Relaxed surfaces of MgFe2O4 (Fd-3m)

Miller indices refer to the conventional cell with roughly a = 8.4 Å. A slab's termination, or an adsorbate's site, needn't be the most stable one. Unless it was free, the lattice is the bulk crystal's, which may come from another functional.

A (100) slab (16 Fe, 8 Mg and 32 O atoms), relaxed in r2SCAN+U with the first 28 atoms held:
56
Lattice="5.9838 0 0 0 5.9838 0 0 0 30.309" pbc="T T F"
Mg 1.496 0 11.4
O 4.488 1.615 12.37
O 4.488 4.368 12.37
O 1.496 1.613 12.543
Fe 0 2.992 12.462
Fe 2.992 2.992 12.462
O 1.496 4.371 12.543
Mg 4.488 0 13.52
O 0.117 2.992 14.496
O 2.875 2.992 14.496
Fe 1.496 1.496 14.577
Fe 1.496 4.488 14.577
O 0.119 0 14.669
O 2.873 0 14.669
Mg 4.488 2.992 15.64
O 1.496 1.377 16.61
O 1.496 4.607 16.61
Fe 0 0 16.702
Fe 2.991 0 16.702
O 4.488 1.379 16.783
O 4.488 4.605 16.783
Mg 1.496 2.992 17.759
O 3.109 0 18.736
O 5.867 0 18.736
Fe 4.488 1.496 18.817
Fe 4.488 4.487 18.817
O 3.111 2.992 18.909
O 5.864 2.992 18.909
Mg 5.462 3.089 7.969
O 1.07 4.409 8.015
O 1.349 1.355 8.107
Fe 2.853 0.033 8.199
O 4.535 1.401 8.263
O 4.341 4.65 8.282
Fe 5.982 5.975 8.339
Mg 1.697 2.967 9.227
O 3.099 0.014 10.321
Fe 4.457 1.474 10.317
O 5.86 2.999 10.272
O 5.846 5.975 10.305
Fe 4.434 4.529 10.354
O 3.139 2.994 10.464
Mg 1.496 5.973 19.847
O 4.488 1.608 20.844
O 1.496 1.618 20.923
O 4.488 4.38 20.895
Fe 3.019 2.981 20.954
Fe 5.957 2.981 20.954
O 1.496 4.364 20.969
Mg 4.488 0.052 22.108
Fe 1.496 1.465 22.917
Fe 1.496 4.537 22.913
O 0.268 2.89 22.952
O 2.724 2.89 22.952
O 0.245 0.07 23.059
O 2.747 0.07 23.059

A (310) slab (32 Fe, 16 Mg and 64 O atoms), relaxed in r2SCAN+U:
112
Lattice="8.4796 0 0 0 13.3802 0 0 0 25.1309" pbc="T T F"
O 4.614 11.426 7.249
O 8.236 11.667 7.156
Fe 6.353 11.821 7.487
O 1.844 6.877 7.694
O 6.555 0.343 7.924
O 6.654 6.829 7.992
Fe 0.131 6.872 8.033
Mg 0.794 10.29 8.033
Fe 0.092 13.372 8.012
O 2.014 0.155 8.074
Mg 6.725 2.334 8.459
O 0.162 1.943 8.617
O 4.265 2.167 8.553
O 8.326 8.74 8.647
O 4.407 8.765 8.601
Fe 2.235 1.999 8.706
Fe 6.275 8.631 8.728
Mg 3.151 7.334 9.049
Fe 4.228 10.653 8.958
O 6.329 10.678 9.123
O 2.272 3.855 9.162
Mg 5.095 0.556 9.27
O 6.23 4.029 9.278
O 2.21 10.739 9.264
Fe 4.156 3.936 9.354
Fe 6.373 5.955 9.732
O 4.318 5.88 9.858
O 8.421 6.134 9.881
Fe 2.159 12.676 9.898
O 0.105 12.793 9.896
O 4.121 12.494 9.97
O 2.086 1.266 10.545
O 6.463 1.47 10.529
Mg 1.09 4.659 10.501
O 6.469 7.923 10.528
Fe 0.06 1.356 10.602
Fe 0.004 8.039 10.628
Mg 7.419 11.359 10.623
O 2.046 8.039 10.651
Fe 2.179 9.996 11.181
O 4.148 10.111 11.189
O 8.411 3.236 11.303
Fe 6.383 3.377 11.274
O 4.33 3.451 11.256
O 0.113 9.93 11.279
O 6.274 5.309 11.729
O 2.208 11.95 11.795
Fe 4.261 5.393 11.855
Mg 5.294 8.7 11.913
Fe 4.268 11.947 11.877
Mg 3.199 2.009 11.994
O 2.22 5.404 11.998
O 6.292 12.122 12.015
O 8.378 0.777 12.504
O 4.358 0.546 12.575
Fe 6.355 0.669 12.578
O 4.139 7.251 12.626
Fe 2.115 7.359 12.552
O 0.118 7.482 12.555
O 6.46 2.624 13.131
Mg 7.438 6.019 13.135
O 2.052 9.286 13.115
Mg 1.054 12.708 13.217
Fe 0.022 2.635 13.275
Fe 0.028 9.461 13.253
O 6.448 9.458 13.335
O 2.034 2.719 13.401
O 4.172 4.793 13.827
O 0.09 4.577 13.874
Fe 2.143 4.651 13.855
O 8.388 11.297 13.942
Fe 6.419 11.412 13.949
O 4.352 11.479 13.851
Fe 4.3 6.673 14.528
Mg 3.179 10.05 14.507
Fe 4.244 13.37 14.502
O 6.285 13.369 14.479
O 2.23 0.105 14.602
Mg 5.33 3.369 14.629
O 2.223 6.559 14.6
O 6.326 6.763 14.585
O 4.181 1.894 15.249
O 4.345 8.616 15.234
Fe 6.399 8.733 15.232
O 8.361 8.915 15.16
O 0.079 2.148 15.272
Fe 2.133 2.074 15.398
Fe 8.396 4.093 15.776
O 1.99 3.999 15.851
Mg 0.855 7.473 15.86
O 6.45 10.669 15.866
O 6.512 4.174 15.967
O 2.089 10.731 16.008
Mg 7.391 0.694 16.081
Fe 8.467 10.756 16.172
Fe 6.475 6.029 16.424
Fe 2.035 12.777 16.402
O 4.402 6.085 16.512
O 0.167 12.644 16.529
O 4.087 12.669 16.484
O 0.025 5.861 16.576
Mg 2.485 5.694 16.671
O 2.414 1.2 17.138
Fe 4.371 1.157 17.096
O 6.253 7.873 17.056
Fe 4.332 8.036 17.118
Mg 5.033 11.118 17.096
O 2.315 7.685 17.206
O 6.085 1.153 17.435
Fe 2.113 9.587 17.642
O 0.375 9.983 17.881
O 3.996 9.741 17.974

A (311) slab (32 Fe, 16 Mg and 64 O atoms), relaxed in r2SCAN+U with the first 44 atoms held:
112
Lattice="10.3783 0 0 -3.4781 11.4637 0 0 0 24.5247" pbc="T T F"
Fe -0.858 2.858 10.424
Fe -1.723 5.722 10.426
Fe 3.466 5.722 10.425
Fe -2.597 8.59 10.424
Fe -3.462 11.454 10.426
Fe 1.727 11.454 10.425
Mg 2.605 2.336 10.744
Mg 0.866 8.068 10.744
O -0.061 4.661 10.938
O -1.8 10.393 10.938
O 6.067 1.692 11.138
O 0.734 1.776 11.087
O 5.128 4.783 11.137
O 4.328 7.424 11.138
O -1.005 7.508 11.087
O 3.389 10.515 11.137
Fe 7.796 0.774 11.7
Fe 6.057 6.506 11.7
O 8.734 2.489 12.264
O 2.737 5.502 12.314
O 7.786 5.589 12.261
O 6.995 8.221 12.264
O 0.998 11.234 12.314
O 6.047 11.321 12.261
O 3.545 2.614 12.468
O 1.805 8.346 12.468
Mg 0.873 4.94 12.658
Mg -0.866 10.672 12.658
Fe 0.016 1.552 12.977
Fe 5.205 1.552 12.978
Fe 4.331 4.42 12.976
Fe -1.723 7.284 12.977
Fe 3.466 7.284 12.978
Fe 2.592 10.152 12.976
Mg 7.794 3.898 13.296
Mg 6.055 9.63 13.296
O 6.867 0.491 13.49
O 5.128 6.223 13.49
O 5.923 3.338 13.639
O 4.184 9.07 13.639
O 1.678 0.613 13.689
O 0.878 3.254 13.69
O -0.061 6.345 13.689
O -0.861 8.986 13.69
O 7.345 5.215 7.047
O 5.606 10.946 7.047
O 2.806 2.41 7.228
O 1.067 8.142 7.228
O 1.932 5.289 7.435
O 0.193 11.021 7.435
Mg 1.031 1.921 7.714
Mg -0.708 7.653 7.714
Fe 3.417 4.104 7.938
Fe 8.625 4.367 7.912
Fe 1.677 9.836 7.938
Fe 6.886 10.099 7.912
Fe 4.291 1.382 7.963
Fe 2.552 7.114 7.963
Mg 7.862 0.178 8.341
Mg 6.123 5.91 8.341
O 5.07 3.145 8.39
O -0.175 3.273 8.396
O 3.331 8.877 8.39
O -1.914 9.005 8.396
O 5.946 0.224 8.475
O 4.207 5.956 8.475
O 0.945 0.21 8.593
O -0.794 5.941 8.593
Fe 0.899 4.97 9.084
Fe -0.84 10.702 9.084
O 3.548 0.939 9.734
O 2.553 4.012 9.722
O 7.878 3.976 9.691
O 1.809 6.671 9.734
O 0.814 9.744 9.722
O 6.139 9.708 9.691
O 8.748 1.061 9.861
O 7.009 6.793 9.861
Mg 6.021 3.324 10.109
Mg 4.282 9.056 10.109
Fe 2.528 2.382 14.346
Fe 0.789 8.114 14.346
O 9.662 1.27 14.848
O 4.305 1.445 14.796
O 7.923 7.002 14.848
O 2.566 7.177 14.796
O 3.571 4.076 14.851
O 1.832 9.808 14.851
O 8.665 4.21 15.008
O 6.926 9.941 15.008
Mg 7.84 0.624 15.333
Mg 6.1 6.356 15.333
Fe 0.968 0.204 15.451
Fe 5.282 3.109 15.483
Fe -0.771 5.936 15.451
Fe 3.543 8.84 15.483
Mg 2.428 5.439 15.642
Mg 0.689 11.171 15.642
Fe -0.002 3.067 15.828
Fe -1.741 8.799 15.829
O 1.626 1.971 16.026
O -0.113 7.703 16.026
O 6.703 2.002 16.137
O 0.679 4.882 16.082
O 4.964 7.733 16.137
O -1.061 10.614 16.082
O 6.113 4.623 16.304
O 4.374 10.355 16.304
Fe 7.713 3.552 16.619
Fe 5.974 9.284 16.619
O 9.249 2.955 17.306
O 7.51 8.687 17.306

A (210) slab (24 Fe, 12 Mg and 48 O atoms), relaxed in r2SCAN+U with the first 34 atoms held:
84
Lattice="8.4624 0 0 4.2312 9.4766 0 0 0 25.8291" pbc="T T F"
O 2.2 1.086 10.946
O 4.314 5.668 10.87
O 6.264 0.856 11.018
Fe 4.231 0.966 10.98
Fe 6.347 5.704 10.981
O 8.378 5.749 11.097
Mg 5.289 9.023 11.455
O 4.147 2.822 11.812
Fe 2.116 2.867 11.929
Fe 8.462 7.605 11.929
O 10.495 7.715 11.891
O 8.545 2.903 12.039
O 6.431 7.485 11.963
Mg 3.173 6.182 12.401
O 6.431 4.879 12.839
O 8.545 9.462 12.763
Fe 6.347 0.021 12.874
O 10.495 4.65 12.911
Fe 8.462 4.759 12.873
O 8.378 0.066 12.99
Mg 5.289 3.341 13.348
O 8.378 6.615 13.705
Fe 8.462 1.922 13.822
O 2.033 2.032 13.784
Fe 6.347 6.661 13.822
O 6.431 1.802 13.856
O 4.314 6.696 13.932
Mg 3.173 0.499 14.294
O 8.545 3.779 14.656
O 10.662 8.673 14.732
Fe 2.116 3.814 14.767
O 6.264 8.443 14.804
Fe 4.231 8.553 14.766
O 4.147 3.859 14.883
O 6.607 3.108 7.124
O 1.776 2.822 7.188
Fe 8.496 3.242 7.426
Mg 5.597 1.665 7.864
O 1.835 0.117 8.106
O 8.263 4.969 8.118
O 6.598 0.057 8.175
Fe 6.347 4.72 8.221
O 4.395 4.837 8.284
Fe 8.456 0.203 8.44
Fe 2.158 1.992 8.847
Mg 7.121 8.209 8.862
O 4.158 1.94 9.135
O 8.524 2.02 9.062
O 6.176 6.575 9.103
O 10.731 6.779 9.142
Fe 4.128 6.537 9.171
Mg 9.559 5.282 9.537
O 4.179 8.475 9.915
Fe 10.533 8.506 9.919
Fe 4.181 3.8 9.996
O 6.246 3.904 10.026
O 2.206 3.695 10.055
O 8.534 8.588 10.109
Mg 7.377 2.411 10.599
Mg 9.482 7.173 15.298
O 8.35 0.881 15.71
Fe 6.289 0.972 15.655
O 10.628 5.626 15.706
O 6.279 5.84 15.736
O 4.289 1.072 15.788
Fe 4.241 5.706 15.792
Mg 7.466 4.33 16.288
O 2.244 2.944 16.588
O 4.369 7.564 16.582
Fe 6.423 7.687 16.59
O 6.299 2.762 16.719
Fe 4.254 2.95 16.783
O 8.3 7.751 16.763
Mg 1.071 1.612 17.297
Fe 10.449 4.721 17.44
Fe 4.072 0.077 17.467
O 3.946 4.741 17.5
O 10.379 9.462 17.469
O 6.319 9.369 17.6
O 8.726 4.546 17.743
Mg 12.274 8.984 17.746
Fe 6.391 1.729 18.374
O 4.471 1.775 18.44
O 8.141 1.257 18.644

A (110) slab (16 Fe, 8 Mg and 32 O atoms), relaxed in r2SCAN+U:
56
Lattice="5.9838 0 0 0 8.4796 0 0 0 26.5264" pbc="T T F"
O 2.992 6.665 7.23
O 2.992 1.891 7.474
Fe 2.992 8.399 7.488
Mg 2.992 5.313 8.622
O 1.575 0.142 8.834
O 4.409 0.142 8.834
O 1.455 4.093 8.85
O 4.529 4.093 8.85
Fe 1.626 2.228 8.862
Fe 4.358 2.228 8.862
Mg 0 7.583 9.023
O 0 2.141 10.038
Fe 0 4.264 10.1
O 2.992 2.017 10.267
O 0 6.255 10.378
O 2.992 6.438 10.378
Fe 2.992 8.446 10.357
Mg 0 1.076 11.738
Mg 2.992 3.218 11.827
O 1.363 4.303 11.761
O 4.621 4.303 11.761
Fe 1.505 6.302 11.767
Fe 4.479 6.302 11.767
O 1.598 8.363 11.777
O 4.386 8.363 11.777
O 0 6.25 13.134
O 2.992 6.422 13.147
Fe 0 4.211 13.214
Fe 2.992 8.451 13.313
O 2.992 2.011 13.392
O 0 2.182 13.379
O 1.394 4.123 14.75
O 4.59 4.123 14.75
Mg 0 7.457 14.7
O 1.629 0.062 14.765
O 4.355 0.062 14.765
Fe 1.487 2.061 14.759
Fe 4.497 2.061 14.759
Mg 2.992 5.315 14.788
O 2.992 2.014 16.148
O 0 2.197 16.148
Fe 0 4.205 16.17
O 0 6.255 16.26
Fe 2.992 0.023 16.426
O 2.992 6.379 16.489
Mg 2.992 3.341 17.503
O 1.417 4.38 17.693
O 4.567 4.38 17.693
Fe 1.366 6.466 17.664
Fe 4.617 6.466 17.664
O 1.537 8.331 17.676
O 4.447 8.331 17.676
Mg 0 1.071 17.903
Fe 0 4.157 19.038
O 0 6.129 19.053
O 0 2.423 19.296

A (331) slab (48 Fe, 24 Mg and 96 O atoms), relaxed in r2SCAN+U with the first 66 atoms held:
168
Lattice="5.9838 0 0 0 26.133 0 0 0 26.0796" pbc="T T F"
Mg 2.992 2.068 11.043
Mg 0 15.134 11.043
O 2.992 9.578 11.153
O 0 9.748 11.19
O 0 22.644 11.153
O 2.992 22.814 11.19
O 1.379 3.181 11.305
O 4.605 3.181 11.305
O 1.613 16.248 11.305
O 4.371 16.248 11.305
Fe 1.496 5.161 11.771
Fe 4.487 5.161 11.771
Fe 0 11.699 11.771
Fe 1.496 18.227 11.771
Fe 4.488 18.227 11.771
Fe 2.992 24.765 11.771
O 1.615 7.139 12.236
O 4.368 7.139 12.236
O 1.377 20.206 12.236
O 4.607 20.206 12.236
O 2.992 0.585 12.351
O 0 0.754 12.394
O 0 13.652 12.351
O 2.992 13.82 12.394
Mg 0 8.258 12.499
Mg 2.992 21.325 12.499
Fe 0 2.759 12.743
Fe 2.992 15.826 12.743
Mg 2.992 10.322 12.985
Mg 0 23.389 12.985
O 0 4.766 13.095
O 2.992 4.935 13.132
O 2.992 17.832 13.095
O 0 18.002 13.132
O 1.379 11.435 13.247
O 4.605 11.435 13.247
O 1.613 24.502 13.247
O 4.371 24.502 13.247
Fe 1.496 0.348 13.712
Fe 4.488 0.348 13.712
Fe 2.992 6.887 13.713
Fe 1.496 13.415 13.712
Fe 4.487 13.415 13.712
Fe 0 19.953 13.713
O 1.377 2.327 14.178
O 4.607 2.327 14.178
O 1.615 15.393 14.178
O 4.368 15.393 14.178
O 2.992 8.839 14.293
O 0 9.008 14.335
O 0 21.906 14.293
O 2.992 22.074 14.335
Mg 2.992 3.446 14.441
Mg 0 16.513 14.441
Fe 0 11.014 14.685
Fe 2.992 24.08 14.685
Mg 0 5.51 14.926
Mg 2.992 18.576 14.926
O 0 13.02 15.036
O 2.992 26.087 15.036
O 0 0.123 15.074
O 2.992 13.19 15.074
O 1.613 6.623 15.188
O 4.371 6.623 15.188
O 1.379 19.69 15.188
O 4.605 19.69 15.188
O 2.992 6.405 7.424
O 0 19.471 7.424
Mg 2.992 11.845 7.533
O 1.455 12.982 7.453
O 4.529 12.982 7.453
Mg 0 24.912 7.533
O 1.537 26.049 7.454
O 4.447 26.049 7.454
Fe 2.992 8.051 8.038
Fe 0 21.117 8.038
Fe 1.489 1.638 8.205
Fe 4.494 1.638 8.205
Fe 1.503 14.705 8.205
Fe 4.481 14.705 8.205
O 2.992 10.059 8.305
O 0 23.126 8.305
O 1.457 3.484 8.376
O 4.527 3.484 8.376
O 1.535 16.55 8.376
O 4.449 16.55 8.376
Mg 2.992 4.771 8.52
O 0 10.377 8.527
Mg 0 17.838 8.52
O 2.992 23.444 8.527
Fe 0 12.281 8.658
Fe 2.992 25.347 8.658
O 2.992 1.2 9.32
Mg 0 6.961 9.314
O 0 14.266 9.32
Mg 2.992 20.028 9.314
O 0 1.421 9.417
O 1.592 7.988 9.399
O 4.392 7.988 9.399
O 2.992 14.487 9.417
O 1.4 21.054 9.399
O 4.584 21.054 9.399
Fe 0 3.494 9.757
Fe 1.474 9.98 9.805
Fe 4.51 9.98 9.805
Fe 2.992 16.561 9.757
Fe 1.518 23.047 9.805
Fe 4.465 23.047 9.805
O 1.395 11.918 10.24
O 4.588 11.918 10.24
O 1.596 24.984 10.24
O 4.387 24.984 10.24
O 0 5.379 10.358
O 2.992 5.565 10.429
O 2.992 18.446 10.358
O 0 18.632 10.429
Mg 2.992 12.969 10.677
Mg 0 26.035 10.677
Fe 2.992 7.577 10.879
Fe 0 20.643 10.879
Fe 0 2.026 15.627
Fe 2.992 15.093 15.627
Fe 1.523 8.607 15.696
Fe 4.46 8.607 15.696
Fe 1.468 21.673 15.696
Fe 4.515 21.673 15.696
O 0 4 16.139
O 1.408 10.6 16.076
O 4.576 10.6 16.076
O 2.992 17.066 16.139
O 1.584 23.666 16.076
O 4.4 23.666 16.076
O 2.992 4.103 16.349
O 0 17.169 16.349
Mg 2.992 11.733 16.509
Mg 0 24.8 16.509
Fe 2.992 6.236 16.782
Fe 0 19.302 16.782
Mg 2.992 0.606 16.948
O 2.992 8.194 16.941
Mg 0 13.672 16.948
O 0 21.261 16.941
O 1.433 1.835 17.088
O 4.551 1.835 17.088
O 1.559 14.902 17.088
O 4.425 14.902 17.088
O 0 8.512 17.151
O 2.992 21.579 17.151
Fe 1.392 3.856 17.524
Fe 4.592 3.856 17.524
Fe 0 10.521 17.474
Fe 1.6 16.922 17.524
Fe 4.384 16.922 17.524
Fe 2.992 23.587 17.474
O 1.541 5.69 17.96
O 4.443 5.69 17.96
Mg 0 6.801 18.047
O 1.451 18.756 17.96
O 4.533 18.756 17.96
Mg 2.992 19.868 18.047
O 0 12.131 18.118
O 2.992 25.197 18.118
O 2.992 12.66 18.202
O 0 25.726 18.202
Fe 0 1.323 18.358
Fe 2.992 14.39 18.358
O 0 3.24 18.8
O 2.992 16.306 18.8

A (100) slab (48 Fe, 24 Mg and 96 O atoms), relaxed in r2SCAN+U with the first 87 atoms held:
168
Lattice="5.9838 0 0 0 17.9514 0 0 0 31.2791" pbc="T T F"
Mg 0 4.488 11.4
Mg 0 10.472 11.4
Mg 0 16.455 11.4
O 1.615 1.496 12.37
O 4.368 1.496 12.37
O 1.615 7.48 12.37
O 4.368 7.48 12.37
O 1.615 13.464 12.37
O 4.368 13.464 12.37
Fe 2.992 0 12.462
Fe 2.992 2.991 12.462
O 1.613 4.488 12.543
O 4.371 4.488 12.543
Fe 2.992 5.984 12.462
Fe 2.992 8.975 12.462
O 1.613 10.472 12.543
O 4.371 10.472 12.543
Fe 2.992 11.968 12.462
Fe 2.992 14.959 12.462
O 1.613 16.455 12.543
O 4.371 16.455 12.543
Mg 0 1.496 13.52
Mg 0 7.48 13.52
Mg 0 13.464 13.52
O 2.992 3.109 14.496
O 2.992 5.867 14.496
O 2.992 9.092 14.496
O 2.992 11.851 14.496
O 2.992 15.076 14.496
O 2.992 17.835 14.496
Fe 1.496 4.488 14.577
Fe 4.488 4.488 14.577
Fe 1.496 10.472 14.577
Fe 4.488 10.472 14.577
Fe 1.496 16.455 14.577
Fe 4.488 16.455 14.577
O 0 3.111 14.669
O 0 5.864 14.669
O 0 9.095 14.669
O 0 11.848 14.669
O 0 15.079 14.669
O 0 17.832 14.669
Mg 2.992 1.496 15.64
Mg 2.992 7.48 15.64
Mg 2.992 13.464 15.64
O 1.377 4.488 16.61
O 4.607 4.488 16.61
O 1.377 10.472 16.61
O 4.607 10.472 16.61
O 1.377 16.455 16.61
O 4.607 16.455 16.61
Fe 0 0 16.702
Fe 0 2.992 16.702
Fe 0 5.983 16.702
Fe 0 8.976 16.702
Fe 0 11.967 16.702
Fe 0 14.96 16.702
O 1.379 1.496 16.783
O 4.605 1.496 16.783
O 1.379 7.48 16.783
O 4.605 7.48 16.783
O 1.379 13.464 16.783
O 4.605 13.464 16.783
Mg 2.992 4.488 17.759
Mg 2.992 10.472 17.759
Mg 2.992 16.455 17.759
O 0 0.117 18.736
O 0 2.875 18.736
O 0 6.101 18.736
O 0 8.859 18.736
O 0 12.084 18.736
O 0 14.843 18.736
Fe 1.496 1.496 18.817
Fe 4.487 1.496 18.817
Fe 1.496 7.48 18.817
Fe 4.487 7.48 18.817
Fe 1.496 13.464 18.817
Fe 4.487 13.464 18.817
O 2.992 0.119 18.909
O 2.992 2.873 18.909
O 2.992 6.103 18.909
O 2.992 8.856 18.909
O 2.992 12.087 18.909
O 2.992 14.84 18.909
Mg 0 4.488 19.879
Mg 0 10.472 19.879
Mg 0 16.455 19.879
Mg 2.992 6.49 8.048
Mg 2.992 14.453 8.048
O 1.393 4.592 8.103
O 4.591 4.592 8.103
O 1.306 10.472 8.132
O 4.678 10.472 8.132
O 1.393 16.351 8.103
O 4.591 16.351 8.103
O 1.325 7.465 8.236
O 4.658 7.465 8.236
O 1.325 13.479 8.236
O 4.658 13.479 8.236
O 1.286 1.496 8.318
O 4.698 1.496 8.318
Fe 0 3.023 8.3
Fe 0 9.058 8.297
Fe 0 11.885 8.297
Fe 0 17.92 8.3
Fe 0 5.92 8.374
Fe 0 15.023 8.374
Mg 2.992 10.472 9.143
Mg 2.992 4.181 9.182
Mg 2.992 16.762 9.182
O 2.992 6.094 10.164
O 2.992 14.849 10.164
O 0 0.083 10.265
Fe 1.491 1.496 10.316
Fe 4.492 1.496 10.316
O 0 2.909 10.265
O 0 6.121 10.315
O 0 8.868 10.266
O 0 12.075 10.266
O 0 14.823 10.315
Fe 1.495 7.515 10.353
Fe 4.489 7.515 10.353
O 2.992 8.871 10.408
O 2.992 12.073 10.408
Fe 1.495 13.429 10.353
Fe 4.489 13.429 10.353
O 2.992 0.168 10.47
O 2.992 2.823 10.47
O 1.597 7.474 20.85
O 4.386 7.474 20.85
O 1.597 13.469 20.85
O 4.386 13.469 20.85
O 1.628 1.496 20.88
O 4.356 1.496 20.88
Fe 2.992 3.013 20.915
O 1.621 10.472 20.949
O 4.363 10.472 20.949
Fe 2.992 17.93 20.915
O 1.618 4.459 20.965
O 4.366 4.459 20.965
Fe 2.992 6.047 21.006
Fe 2.992 8.962 20.983
Fe 2.992 11.982 20.983
Fe 2.992 14.896 21.006
O 1.618 16.485 20.965
O 4.366 16.485 20.965
Mg 0 1.496 22.059
Mg 0 7.51 22.119
Mg 0 13.433 22.119
Fe 1.415 4.538 22.928
Fe 4.569 4.538 22.928
O 2.992 5.729 22.948
O 2.992 9.216 22.947
Fe 1.457 10.472 22.934
Fe 4.527 10.472 22.934
O 2.992 11.727 22.947
O 2.992 15.214 22.948
Fe 1.415 16.405 22.928
Fe 4.569 16.405 22.928
O 2.992 3.178 23.042
O 2.992 17.765 23.042
O 0 5.806 23.076
O 0 9.21 23.079
O 0 11.733 23.079
O 0 15.137 23.076
O 0 3.147 23.161
O 0 17.796 23.161
Mg 2.992 1.496 23.735
